Relaxed point defects in GaZn2O2N (P63mc)

Each is one defect in a periodic cell, named by the atoms that it adds and removes. Nearby atoms may have rearranged, and its site needn't be the most stable one. Unless it was free, the lattice is the bulk crystal's, which may come from another functional.

One Ga vacancy (Ga17N18O36Zn36, charge -2, atomic moments summing to 0.8 μB), loosely relaxed in r2SCAN+rVV10:
107
Lattice="9.5914 0 0 4.7957 8.3064 0 0 0 15.6509" pbc="T T T"
Ga 3.183 1.88 0.027
Ga 6.44 1.851 0.011
Ga 4.794 4.617 0.026
Ga 8.031 4.582 0.005
Ga 11.142 4.598 0.007
Ga 6.37 7.376 0.025
Ga 12.785 7.417 0.012
O 3.217 1.852 1.965
O 6.378 1.852 1.962
O 4.796 4.615 1.972
O 7.979 4.627 1.965
O 11.206 4.628 1.967
O 6.4 7.362 1.965
O 9.589 7.387 1.952
O 12.785 7.365 1.966
O 9.606 1.826 2.19
Zn 1.589 0.927 2.61
Zn 4.802 0.92 2.642
Zn 8.017 0.934 2.591
Zn 3.187 3.692 2.649
Zn 6.405 3.688 2.645
Zn 9.594 3.653 2.566
Zn 4.792 6.468 2.649
Zn 8.001 6.455 2.641
Zn 11.187 6.46 2.635
O 1.633 0.905 4.6
O 4.794 0.921 4.587
O 7.959 0.908 4.59
O 3.202 3.695 4.593
O 6.386 3.697 4.591
O 9.589 3.728 4.577
O 4.796 6.457 4.594
O 7.994 6.465 4.586
O 11.185 6.465 4.582
Zn 9.59 1.851 5.203
Zn 3.199 1.847 5.303
Zn 6.392 1.847 5.297
Zn 4.794 4.618 5.313
Zn 7.996 4.616 5.29
Zn 11.181 4.617 5.288
Zn 6.395 7.384 5.303
Zn 9.59 7.386 5.304
Zn 12.783 7.388 5.295
N 3.205 1.847 7.308
N 6.389 1.846 7.303
N 9.593 1.844 7.254
N 4.798 4.612 7.314
N 7.988 4.617 7.298
N 11.196 4.614 7.297
N 6.395 7.375 7.308
N 9.594 7.38 7.307
N 12.791 7.375 7.301
Ga 1.596 0.924 7.792
Ga 4.796 0.919 7.834
Ga 7.997 0.924 7.789
Ga 3.197 3.691 7.833
Ga 6.396 3.689 7.831
Ga 9.591 3.687 7.788
Ga 4.796 6.458 7.834
Ga 7.995 6.459 7.833
Ga 11.193 6.457 7.83
O 1.598 0.928 9.733
O 7.986 0.928 9.728
O 9.587 3.701 9.726
O 4.793 0.926 9.767
O 3.195 3.697 9.766
O 6.388 3.7 9.764
O 4.794 6.466 9.767
O 7.991 6.467 9.766
O 11.186 6.466 9.763
Zn 9.586 1.856 10.443
Zn 3.187 1.849 10.489
Zn 6.398 1.85 10.486
Zn 4.791 4.622 10.501
Zn 7.996 4.616 10.488
Zn 11.176 4.616 10.489
Zn 6.391 7.4 10.49
Zn 9.589 7.388 10.498
Zn 12.784 7.401 10.488
O 9.592 1.849 12.35
O 3.199 1.849 12.404
O 6.396 1.853 12.396
O 4.796 4.616 12.419
O 7.989 4.61 12.396
O 11.192 4.611 12.397
O 6.394 7.384 12.404
O 9.592 7.385 12.415
O 12.792 7.384 12.398
Zn 4.806 0.931 13.168
Zn 8.033 0.949 13.204
Zn 1.554 0.951 13.171
Zn 9.59 3.648 13.231
Zn 3.186 3.691 13.17
Zn 6.407 3.687 13.173
Zn 7.991 6.446 13.171
Zn 4.793 6.471 13.17
Zn 11.199 6.451 13.175
N 1.742 0.84 15.08
N 7.912 0.874 15.105
N 9.591 3.753 15.13
N 4.787 0.937 15.15
N 3.197 3.715 15.154
N 6.383 3.705 15.156
N 4.782 6.452 15.154
N 7.98 6.467 15.153
N 11.193 6.463 15.154
Ga 9.594 7.383 15.647

One interstitial O atom (Ga18N18O37Zn36, charge -2), relaxed in r2SCAN+rVV10:
109
Lattice="9.5914 0 0 4.7957 8.3064 0 0 0 15.6509" pbc="T T T"
Ga 6.374 1.856 0.034
Ga 9.602 1.853 0.033
Ga 4.783 4.636 0.01
Ga 11.193 4.637 0.01
Ga 7.988 4.657 0.035
Ga 12.786 7.394 0.009
O 3.2 1.976 1.839
O 6.298 7.334 1.842
O 9.695 7.337 1.844
O 4.798 4.625 1.936
O 11.192 4.624 1.936
O 12.793 7.394 1.935
O 6.366 1.839 1.96
O 9.624 1.839 1.959
O 7.996 4.674 1.961
Zn 1.668 0.89 2.745
Zn 7.996 0.937 2.656
Zn 3.201 3.707 2.67
Zn 6.408 3.702 2.655
Zn 9.584 3.701 2.654
Zn 4.794 6.467 2.668
Zn 11.2 6.467 2.666
Zn 4.732 0.891 2.75
Zn 7.998 6.572 2.754
O 3.198 0.033 3.602
O 7.993 0.924 4.578
O 3.196 3.676 4.597
O 6.394 3.703 4.58
O 9.592 3.704 4.578
O 4.8 6.465 4.597
O 11.187 6.464 4.595
O 1.352 1.051 4.764
O 5.042 1.051 4.768
O 7.993 6.214 4.758
Zn 3.196 1.701 5.158
Zn 6.494 7.449 5.19
Zn 9.496 7.446 5.193
Zn 4.801 4.609 5.293
Zn 11.183 4.61 5.295
Zn 12.788 7.403 5.295
Zn 6.537 1.937 5.425
Zn 9.449 1.937 5.423
Zn 7.993 4.475 5.421
N 3.199 1.837 7.258
N 4.808 4.609 7.307
N 11.185 4.61 7.309
N 6.399 7.385 7.274
N 9.592 7.385 7.277
N 12.791 7.395 7.31
N 6.422 1.862 7.41
N 9.571 1.862 7.407
N 7.995 4.591 7.406
Ga 1.603 0.922 7.769
Ga 4.795 0.923 7.768
Ga 3.2 3.674 7.771
Ga 4.807 6.467 7.779
Ga 7.995 6.467 7.776
Ga 11.182 6.467 7.781
Ga 7.996 0.915 7.896
Ga 6.389 3.698 7.896
Ga 9.601 3.699 7.894
O 1.597 0.935 9.744
O 4.792 0.935 9.744
O 3.194 3.698 9.732
O 4.794 6.472 9.737
O 7.991 6.472 9.747
O 11.189 6.47 9.739
O 7.991 0.923 9.827
O 6.385 3.707 9.828
O 9.596 3.707 9.826
Zn 3.194 1.851 10.435
Zn 6.394 7.399 10.433
Zn 9.588 7.399 10.433
Zn 6.374 1.845 10.485
Zn 9.605 1.847 10.486
Zn 4.771 4.636 10.455
Zn 7.99 4.647 10.489
Zn 11.206 4.635 10.457
Zn 12.786 7.373 10.462
O 3.198 1.862 12.367
O 6.401 1.861 12.415
O 9.587 1.861 12.415
O 4.803 4.623 12.381
O 7.994 4.62 12.417
O 11.183 4.622 12.384
O 6.394 7.395 12.366
O 9.596 7.395 12.366
O 12.79 7.402 12.387
Zn 1.605 0.932 13.118
Zn 4.793 0.931 13.118
Zn 3.199 3.707 13.114
Zn 4.798 6.469 13.115
Zn 7.996 6.477 13.118
Zn 11.194 6.469 13.116
Zn 7.995 0.932 13.162
Zn 6.395 3.702 13.163
Zn 9.593 3.702 13.163
N 1.594 0.942 15.088
N 4.792 0.941 15.09
N 7.987 0.944 15.149
N 3.192 3.726 15.082
N 4.779 6.471 15.084
N 7.99 6.483 15.09
N 11.2 6.472 15.084
N 6.392 3.712 15.15
N 9.585 3.71 15.152
Ga 3.193 1.877 15.631
Ga 6.379 7.397 15.631
Ga 9.6 7.396 15.633

One interstitial N atom (Ga18N19O36Zn36, charge +1, atomic moments summing to 1.5 μB), loosely relaxed in r2SCAN+rVV10:
109
Lattice="9.5914 0 0 4.7957 8.3064 0 0 0 15.6509" pbc="T T T"
Ga 3.2 1.838 0.011
Ga 9.59 1.835 0.015
Ga 4.793 4.608 0.028
Ga 7.985 4.607 0.009
Ga 11.193 4.608 0.009
Ga 6.393 7.367 0.009
Ga 9.59 7.375 0.024
O 3.207 1.834 1.947
O 6.358 1.845 1.928
O 7.975 4.601 1.945
O 11.207 4.598 1.944
O 6.393 7.342 1.946
O 12.789 7.319 1.928
O 9.589 1.82 1.965
O 4.798 4.593 1.963
O 9.591 7.36 1.961
Zn 7.941 0.869 2.519
Zn 1.63 0.879 2.594
Zn 9.592 3.705 2.58
Zn 4.793 0.897 2.661
Zn 3.202 3.67 2.663
Zn 6.393 3.67 2.664
Zn 4.798 6.433 2.664
Zn 7.994 6.436 2.666
Zn 11.188 6.434 2.66
O 7.864 0.835 4.446
O 1.606 0.892 4.54
O 9.583 3.702 4.526
O 4.753 0.897 4.591
O 3.195 3.674 4.6
O 6.396 3.673 4.599
O 7.971 6.437 4.604
O 11.156 6.423 4.589
O 4.791 6.451 4.6
Zn 9.51 1.796 4.833
Zn 3.168 1.831 5.312
Zn 6.36 1.819 5.278
Zn 4.796 4.603 5.317
Zn 7.996 4.59 5.309
Zn 11.177 4.583 5.298
Zn 6.381 7.381 5.319
Zn 9.573 7.364 5.309
Zn 12.759 7.353 5.277
N 9.157 1.574 6.754
N 3.237 1.842 7.309
N 6.337 1.833 7.282
N 4.824 4.6 7.317
N 8.014 4.582 7.317
N 11.232 4.615 7.298
N 12.776 7.295 7.283
N 6.4 7.372 7.324
N 9.586 7.355 7.318
N 9.937 2.012 7.689
Ga 7.754 0.755 7.838
Ga 4.789 0.895 7.838
Ga 3.227 3.683 7.842
Ga 6.407 3.664 7.84
Ga 4.804 6.438 7.842
Ga 7.989 6.429 7.839
Ga 11.182 6.433 7.835
Ga 1.831 0.812 7.995
Ga 9.639 3.902 7.981
O 8.021 0.913 9.711
O 4.819 0.91 9.77
O 3.207 3.681 9.773
O 6.415 3.668 9.769
O 7.998 6.438 9.771
O 4.807 6.452 9.77
O 11.205 6.462 9.767
O 1.677 0.877 9.877
O 9.619 3.745 9.865
Zn 6.42 1.83 10.497
Zn 9.625 1.842 10.463
Zn 4.816 4.601 10.484
Zn 7.972 4.615 10.542
Zn 6.405 7.322 10.548
Zn 9.594 7.37 10.49
Zn 12.808 7.375 10.498
Zn 3.264 1.863 10.553
Zn 11.253 4.643 10.553
O 6.401 1.824 12.413
O 9.595 1.827 12.393
O 4.804 4.598 12.403
O 7.993 4.599 12.45
O 9.593 7.364 12.408
O 12.794 7.375 12.413
O 3.209 1.838 12.459
O 11.202 4.604 12.458
O 6.398 7.359 12.455
Zn 1.597 0.909 13.16
Zn 4.806 0.891 13.164
Zn 8.005 0.913 13.16
Zn 3.218 3.686 13.176
Zn 6.391 3.669 13.162
Zn 9.596 3.663 13.161
Zn 4.794 6.431 13.163
Zn 8.007 6.446 13.174
Zn 11.191 6.458 13.162
N 4.792 0.909 15.145
N 6.386 3.688 15.143
N 4.794 6.448 15.144
N 11.182 6.453 15.144
N 1.596 0.913 15.154
N 7.987 0.913 15.153
N 3.199 3.685 15.156
N 9.589 3.681 15.155
N 7.995 6.453 15.154
Ga 6.381 1.844 15.648
Ga 12.786 7.362 15.648

One interstitial N atom (Ga18N19O36Zn36, charge +3), loosely relaxed in r2SCAN+rVV10:
109
Lattice="9.5914 0 0 4.7957 8.3064 0 0 0 15.6509" pbc="T T T"
Ga 3.205 1.86 0.011
Ga 6.378 1.861 0.012
Ga 9.589 1.852 0.045
Ga 4.794 4.62 0.028
Ga 7.969 4.635 0.005
Ga 11.209 4.634 0.004
Ga 6.389 7.379 0.013
Ga 9.588 7.389 0.031
Ga 12.789 7.378 0.014
O 7.939 4.648 1.94
O 11.244 4.647 1.94
O 3.226 1.865 1.953
O 6.365 1.867 1.954
O 9.591 1.857 2.039
O 4.797 4.614 1.964
O 6.39 7.354 1.954
O 9.591 7.387 1.974
O 12.796 7.354 1.954
Zn 1.67 0.884 2.539
Zn 7.921 0.884 2.536
Zn 9.592 3.809 2.464
Zn 4.796 0.922 2.662
Zn 3.213 3.697 2.656
Zn 6.382 3.698 2.659
Zn 4.798 6.444 2.655
Zn 7.994 6.469 2.662
Zn 11.19 6.47 2.657
O 9.589 3.833 4.432
O 1.611 0.924 4.533
O 7.968 0.922 4.53
Zn 9.584 1.931 4.501
O 4.792 0.939 4.61
O 3.194 3.69 4.603
O 6.399 3.692 4.607
O 4.796 6.462 4.604
O 7.981 6.49 4.607
O 11.197 6.493 4.602
Zn 7.988 4.635 5.247
Zn 11.195 4.636 5.231
Zn 3.186 1.852 5.276
Zn 6.396 1.853 5.276
Zn 4.795 4.614 5.299
Zn 6.377 7.403 5.272
Zn 9.589 7.398 5.277
Zn 12.803 7.4 5.262
N 9.569 2.297 6.661
N 3.195 1.839 7.295
N 6.397 1.837 7.295
N 4.801 4.582 7.31
N 7.972 4.604 7.273
N 11.223 4.605 7.26
N 6.388 7.336 7.29
N 12.803 7.329 7.282
N 9.593 7.373 7.299
N 9.591 1.429 7.424
Ga 4.796 0.918 7.819
Ga 7.998 6.448 7.817
Ga 11.185 6.449 7.816
Ga 3.216 3.678 7.855
Ga 6.386 3.676 7.858
Ga 4.803 6.405 7.857
Ga 1.95 0.686 8.032
Ga 7.639 0.679 8.025
Ga 9.599 4.122 7.994
O 4.793 0.919 9.745
O 7.987 6.431 9.741
O 11.192 6.431 9.739
O 1.611 0.898 9.829
O 7.978 0.893 9.822
O 3.183 3.675 9.765
O 6.408 3.671 9.768
O 9.594 3.659 9.773
O 4.794 6.456 9.766
Zn 4.796 4.599 10.494
Zn 9.588 7.373 10.485
Zn 9.586 1.82 10.557
Zn 3.239 1.864 10.567
Zn 6.349 1.858 10.566
Zn 7.961 4.607 10.562
Zn 11.221 4.608 10.564
Zn 6.391 7.311 10.566
Zn 12.786 7.309 10.567
O 9.592 1.845 12.448
O 4.799 4.611 12.399
O 9.593 7.381 12.389
O 3.198 1.841 12.455
O 6.398 1.838 12.454
O 8.002 4.611 12.45
O 11.185 4.611 12.452
O 6.396 7.382 12.453
O 12.79 7.381 12.453
Zn 1.599 0.92 13.2
Zn 4.798 0.898 13.181
Zn 7.997 0.919 13.204
Zn 3.215 3.696 13.176
Zn 6.385 3.693 13.176
Zn 9.594 3.684 13.209
Zn 4.799 6.439 13.18
Zn 8.014 6.47 13.177
Zn 11.174 6.468 13.177
N 3.201 3.701 15.149
N 6.385 3.701 15.148
N 1.593 0.933 15.187
N 4.792 0.923 15.155
N 7.99 0.932 15.191
N 9.588 3.703 15.199
N 4.792 6.461 15.154
N 7.993 6.476 15.15
N 11.183 6.475 15.151

One interstitial N atom (Ga18N19O36Zn36, charge -1), loosely relaxed in r2SCAN+rVV10:
109
Lattice="9.5914 0 0 4.7957 8.3064 0 0 0 15.6509" pbc="T T T"
Ga 6.315 1.844 0.027
Ga 3.113 1.87 0.019
Ga 7.926 4.649 0.001
Ga 9.511 7.381 0.083
N 6.174 7.671 1.822
O 3.105 2.007 1.941
O 9.429 1.952 1.906
O 4.791 4.642 1.933
O 7.956 4.59 1.944
O 11.167 4.615 1.941
O 12.918 7.371 1.926
O 7.657 7.729 1.947
O 6.282 1.811 1.96
O 9.948 7.342 1.959
Zn 4.575 0.827 2.593
Zn 7.914 0.897 2.606
Zn 6.354 3.652 2.624
Zn 1.463 1.105 2.665
Zn 9.581 3.714 2.659
Zn 3.208 3.775 2.673
Zn 11.434 6.412 2.705
Zn 4.987 6.471 2.676
Zn 8.423 6.265 2.8
O 4.754 0.907 4.556
O 7.966 0.911 4.561
O 1.569 0.961 4.605
O 3.182 3.71 4.607
O 6.372 3.678 4.571
O 9.575 3.692 4.594
O 4.792 6.44 4.616
O 11.208 6.44 4.625
O 8.027 6.409 4.672
Zn 6.354 1.824 5.272
Zn 9.544 1.841 5.313
Zn 3.186 1.853 5.297
Zn 4.791 4.608 5.326
Zn 7.957 4.563 5.344
Zn 11.167 4.602 5.34
Zn 6.407 7.399 5.257
Zn 9.616 7.399 5.323
Zn 12.803 7.389 5.317
N 3.188 1.844 7.3
N 6.377 1.836 7.281
N 9.57 1.843 7.308
N 4.784 4.605 7.32
N 7.975 4.597 7.329
N 11.172 4.605 7.328
N 6.388 7.382 7.278
N 9.588 7.379 7.316
N 12.777 7.378 7.314
Ga 1.585 0.919 7.799
Ga 4.782 0.919 7.821
Ga 7.971 0.919 7.82
Ga 3.182 3.686 7.83
Ga 6.376 3.674 7.832
Ga 9.575 3.684 7.843
Ga 4.793 6.459 7.806
Ga 7.981 6.456 7.802
Ga 11.181 6.453 7.833
O 1.569 0.932 9.738
O 4.775 6.464 9.743
O 7.97 6.457 9.741
O 4.774 0.921 9.752
O 7.951 0.932 9.751
O 3.169 3.695 9.759
O 6.369 3.673 9.762
O 9.568 3.697 9.771
O 11.165 6.455 9.763
Zn 4.773 4.615 10.45
Zn 6.377 7.39 10.441
Zn 12.764 7.39 10.446
Zn 3.175 1.846 10.451
Zn 6.358 1.838 10.501
Zn 9.555 1.845 10.454
Zn 7.959 4.615 10.467
Zn 11.167 4.615 10.485
Zn 9.564 7.382 10.463
O 6.332 1.846 12.419
O 3.172 1.863 12.369
O 9.52 1.863 12.374
O 4.759 4.608 12.369
O 7.938 4.618 12.388
O 11.147 4.623 12.402
O 6.353 7.4 12.359
O 9.546 7.39 12.382
O 12.729 7.405 12.365
Zn 1.556 0.954 13.081
Zn 3.162 3.7 13.142
Zn 9.543 3.704 13.14
Zn 4.742 6.465 13.075
Zn 7.949 6.47 13.131
Zn 11.145 6.476 13.148
Zn 4.733 0.91 13.172
Zn 7.94 0.926 13.152
Zn 6.347 3.697 13.156
N 1.529 0.99 15.036
N 4.715 6.463 15.033
N 7.922 0.935 15.136
N 3.146 3.719 15.118
N 6.336 3.696 15.143
N 9.529 3.728 15.12
N 7.919 6.479 15.098
N 11.129 6.479 15.117
N 4.712 0.924 15.159
Ga 9.526 1.873 15.634
Ga 4.743 4.648 15.644
Ga 11.138 4.639 15.647
Ga 6.292 7.437 15.593
Ga 12.742 7.383 15.649

One interstitial N atom (Ga18N19O36Zn36, charge -3), loosely relaxed in r2SCAN+rVV10:
109
Lattice="9.5914 0 0 4.7957 8.3064 0 0 0 15.6509" pbc="T T T"
Ga 6.406 1.871 0.002
Ga 9.637 1.865 0.04
Ga 4.805 4.644 0.004
Ga 8.018 4.676 0.04
Ga 11.219 4.653 0.005
Ga 12.803 7.402 0.003
O 3.198 2.029 1.737
O 9.747 7.304 1.735
O 6.433 1.874 1.935
O 4.82 4.638 1.928
O 11.222 4.641 1.927
O 6.341 7.363 1.864
O 12.816 7.403 1.929
O 9.681 1.848 1.956
O 8.032 4.709 1.956
Zn 4.846 0.954 2.585
Zn 9.613 3.712 2.646
Zn 8.079 0.946 2.651
Zn 3.224 3.704 2.666
Zn 6.453 3.76 2.653
Zn 4.828 6.484 2.678
Zn 11.209 6.485 2.666
Zn 1.867 0.872 2.786
Zn 8.073 6.724 2.779
N 3.565 0.213 3.7
O 7.936 0.903 4.565
O 3.135 3.638 4.589
O 6.345 3.663 4.564
O 9.549 3.677 4.583
O 4.675 6.397 4.6
O 11.107 6.451 4.589
O 1.261 0.887 4.695
O 7.775 6.197 4.687
Zn 3.174 1.644 5.13
Zn 9.4 7.486 5.127
Zn 4.747 4.541 5.307
Zn 11.148 4.602 5.3
Zn 6.342 7.363 5.277
Zn 12.698 7.386 5.312
Zn 9.453 1.886 5.407
Zn 7.952 4.493 5.408
Zn 6.616 1.979 5.505
O 5.018 1.075 5.6
N 3.111 1.835 7.311
N 4.774 4.585 7.321
N 11.164 4.601 7.31
N 9.545 7.319 7.314
N 6.351 7.36 7.327
N 12.756 7.378 7.325
N 9.557 1.843 7.392
N 7.971 4.592 7.392
Ga 4.807 0.933 7.526
N 6.49 1.901 7.561
Ga 1.573 0.905 7.806
Ga 3.162 3.645 7.784
Ga 4.76 6.437 7.801
Ga 7.966 6.455 7.804
Ga 11.134 6.456 7.787
Ga 8.005 0.893 7.936
Ga 6.375 3.719 7.934
Ga 9.575 3.686 7.864
O 4.785 0.934 9.703
O 3.172 3.7 9.749
O 1.562 0.911 9.778
O 9.572 3.693 9.802
O 4.754 6.446 9.755
O 7.958 6.458 9.774
O 11.177 6.454 9.753
O 8.016 0.89 9.869
O 6.367 3.748 9.867
Zn 3.205 1.823 10.373
Zn 6.357 1.839 10.397
Zn 11.177 4.619 10.438
Zn 6.355 7.372 10.434
Zn 9.567 7.427 10.37
Zn 9.597 1.854 10.498
Zn 4.739 4.621 10.485
Zn 7.991 4.64 10.495
Zn 12.758 7.35 10.486
O 3.201 1.862 12.33
O 9.6 7.393 12.328
O 6.423 1.873 12.363
O 9.596 1.874 12.423
O 4.812 4.633 12.406
O 8.012 4.619 12.421
O 11.181 4.618 12.364
O 6.39 7.39 12.367
O 12.808 7.402 12.408
Zn 1.615 0.931 13.093
Zn 4.817 0.942 13.051
Zn 7.999 0.942 13.146
Zn 3.198 3.704 13.08
Zn 6.41 3.698 13.146
Zn 4.808 6.473 13.142
Zn 8.003 6.481 13.092
Zn 11.196 6.465 13.078
Zn 9.608 3.708 13.169
N 4.823 0.961 15.034
N 3.214 3.755 15.041
N 11.233 6.477 15.04
N 1.613 0.947 15.06
N 8.017 0.954 15.139
N 6.419 3.726 15.139
N 4.809 6.486 15.107
N 8.002 6.493 15.06
N 9.61 3.722 15.151
Ga 3.212 1.9 15.556
Ga 6.411 7.415 15.642
Ga 9.625 7.401 15.554

One interstitial N atom (Ga18N19O36Zn36, charge +2, atomic moments summing to 0.8 μB), loosely relaxed in r2SCAN+rVV10:
109
Lattice="9.5914 0 0 4.7957 8.3064 0 0 0 15.6509" pbc="T T T"
Ga 9.589 1.849 0.021
Ga 3.204 1.853 0.009
Ga 6.384 1.857 0.012
Ga 4.793 4.617 0.028
Ga 6.393 7.381 0.01
Ga 9.589 7.387 0.026
Ga 12.789 7.38 0.011
O 3.22 1.859 1.95
O 7.947 4.643 1.931
O 11.24 4.645 1.933
O 6.392 7.362 1.949
O 6.379 1.859 1.952
O 9.596 1.854 1.996
O 4.798 4.611 1.965
O 9.595 7.385 1.967
O 12.797 7.366 1.951
Zn 9.594 3.784 2.476
Zn 1.653 0.893 2.567
Zn 7.949 0.896 2.572
Zn 4.8 0.922 2.662
Zn 3.208 3.693 2.66
Zn 6.389 3.694 2.661
Zn 4.799 6.447 2.655
Zn 7.997 6.468 2.659
Zn 11.195 6.47 2.659
O 9.593 3.854 4.429
O 1.616 0.921 4.537
O 7.989 0.935 4.544
O 4.799 0.942 4.604
O 3.187 3.693 4.602
O 6.404 3.695 4.603
O 4.794 6.46 4.598
O 7.987 6.497 4.596
O 11.202 6.504 4.598
Zn 9.605 1.957 4.656
Zn 3.192 1.851 5.294
Zn 6.403 1.854 5.297
Zn 4.794 4.613 5.304
Zn 7.989 4.648 5.27
Zn 11.195 4.652 5.262
Zn 6.379 7.396 5.286
Zn 9.591 7.401 5.298
Zn 12.807 7.408 5.286
N 9.602 2.307 6.68
N 3.191 1.831 7.305
N 6.4 1.832 7.308
N 4.795 4.578 7.31
N 7.959 4.632 7.283
N 11.224 4.632 7.278
N 6.39 7.327 7.293
N 12.801 7.337 7.295
N 9.594 7.376 7.312
N 9.592 1.451 7.546
Ga 4.795 0.918 7.837
Ga 3.204 3.673 7.848
Ga 6.387 3.676 7.85
Ga 4.8 6.409 7.849
Ga 7.991 6.465 7.837
Ga 11.193 6.469 7.838
Ga 9.59 4.05 7.918
Ga 1.836 0.735 7.983
Ga 7.754 0.747 7.997
O 9.586 3.652 9.738
O 1.612 0.882 9.835
O 4.787 0.914 9.763
O 7.957 0.88 9.847
O 3.179 3.669 9.767
O 6.396 3.67 9.769
O 4.791 6.446 9.769
O 7.991 6.434 9.762
O 11.183 6.435 9.762
Zn 3.217 1.845 10.547
Zn 9.581 1.812 10.524
Zn 4.785 4.594 10.493
Zn 7.968 4.599 10.526
Zn 11.199 4.6 10.526
Zn 9.584 7.375 10.497
Zn 6.349 1.848 10.553
Zn 6.389 7.313 10.554
Zn 12.784 7.311 10.557
O 3.198 1.838 12.446
O 9.591 1.842 12.426
O 4.794 4.604 12.404
O 7.998 4.606 12.427
O 11.185 4.607 12.427
O 9.593 7.377 12.407
O 6.392 1.839 12.451
O 6.393 7.371 12.451
O 12.791 7.371 12.453
Zn 1.597 0.914 13.176
Zn 4.795 0.901 13.177
Zn 7.996 0.915 13.176
Zn 3.205 3.688 13.168
Zn 6.387 3.69 13.168
Zn 9.592 3.681 13.179
Zn 4.798 6.433 13.177
Zn 8.007 6.458 13.169
Zn 11.18 6.457 13.171
N 3.2 3.696 15.146
N 6.385 3.699 15.145
N 7.994 6.471 15.146
N 11.185 6.473 15.149
N 1.595 0.929 15.166
N 4.794 0.922 15.155
N 7.989 0.928 15.167
N 9.589 3.702 15.171
N 4.795 6.459 15.155
Ga 7.974 4.629 15.648
Ga 11.205 4.629 15.649

One interstitial N atom (Ga18N19O36Zn36, charge -2, atomic moments summing to 0.8 μB), loosely relaxed in r2SCAN+rVV10:
109
Lattice="9.5914 0 0 4.7957 8.3064 0 0 0 15.6509" pbc="T T T"
Ga 9.646 1.872 0.029
Ga 4.819 4.654 0.004
Ga 8.029 4.679 0.031
Ga 11.229 4.658 0.001
Ga 6.435 7.429 0.017
Ga 12.817 7.411 0.003
O 3.209 1.995 1.763
O 9.72 7.335 1.763
O 6.468 1.896 1.913
O 11.231 4.646 1.928
O 4.83 4.653 1.934
O 6.416 7.411 1.923
O 12.832 7.407 1.933
O 9.694 1.86 1.952
O 8.046 4.721 1.954
Zn 4.898 0.991 2.541
Zn 8.094 0.953 2.638
Zn 9.622 3.721 2.644
Zn 6.465 3.773 2.636
Zn 3.234 3.712 2.655
Zn 4.853 6.501 2.672
Zn 11.22 6.493 2.652
Zn 1.841 0.932 2.782
Zn 8.109 6.691 2.784
N 3.672 0.29 3.749
O 7.928 0.894 4.552
O 3.127 3.641 4.578
O 6.332 3.659 4.551
O 9.536 3.674 4.581
O 4.682 6.4 4.593
O 11.105 6.441 4.576
O 1.286 0.882 4.668
O 7.794 6.234 4.676
Zn 3.108 1.702 5.194
Zn 9.417 7.388 5.197
Zn 4.736 4.547 5.306
Zn 11.138 4.596 5.303
Zn 6.316 7.353 5.303
Zn 12.697 7.375 5.309
Zn 6.559 1.945 5.44
Zn 9.451 1.873 5.392
Zn 7.933 4.5 5.393
O 4.946 1.013 5.532
N 3.095 1.832 7.307
N 4.757 4.581 7.313
N 11.149 4.593 7.307
N 9.532 7.299 7.315
N 6.338 7.354 7.33
N 12.742 7.367 7.315
N 9.54 1.83 7.374
N 7.95 4.582 7.376
N 6.446 1.876 7.468
Ga 4.772 0.909 7.554
Ga 1.553 0.899 7.826
Ga 3.149 3.647 7.799
Ga 4.744 6.43 7.813
Ga 7.946 6.439 7.826
Ga 11.13 6.443 7.807
Ga 7.973 0.889 7.906
Ga 6.352 3.693 7.906
Ga 9.557 3.675 7.853
O 4.773 0.925 9.677
O 1.553 0.909 9.782
O 7.987 0.896 9.839
O 3.168 3.695 9.754
O 6.358 3.72 9.837
O 9.565 3.687 9.79
O 4.749 6.443 9.76
O 7.95 6.446 9.782
O 11.17 6.452 9.762
Zn 3.196 1.82 10.384
Zn 6.337 1.827 10.421
Zn 11.167 4.612 10.446
Zn 6.35 7.369 10.443
Zn 9.558 7.419 10.384
Zn 9.575 1.848 10.494
Zn 4.742 4.614 10.487
Zn 7.977 4.618 10.493
Zn 12.755 7.357 10.489
O 3.21 1.863 12.337
O 9.607 7.396 12.337
O 6.424 1.87 12.373
O 9.603 1.872 12.418
O 4.818 4.64 12.41
O 8.016 4.62 12.418
O 11.19 4.621 12.373
O 6.399 7.392 12.374
O 12.818 7.399 12.412
Zn 1.62 0.932 13.097
Zn 4.817 0.94 13.065
Zn 8.009 0.941 13.14
Zn 3.207 3.706 13.087
Zn 6.415 3.703 13.141
Zn 8.008 6.48 13.098
Zn 11.205 6.468 13.088
Zn 9.612 3.707 13.164
Zn 4.823 6.478 13.159
N 1.627 0.953 15.071
N 4.836 0.966 15.05
N 8.031 0.957 15.134
N 6.429 3.74 15.134
N 9.622 3.728 15.149
N 3.228 3.757 15.058
N 4.833 6.501 15.135
N 8.012 6.501 15.072
N 11.241 6.487 15.058
Ga 3.224 1.902 15.559
Ga 6.427 1.886 15.625
Ga 9.632 7.407 15.56
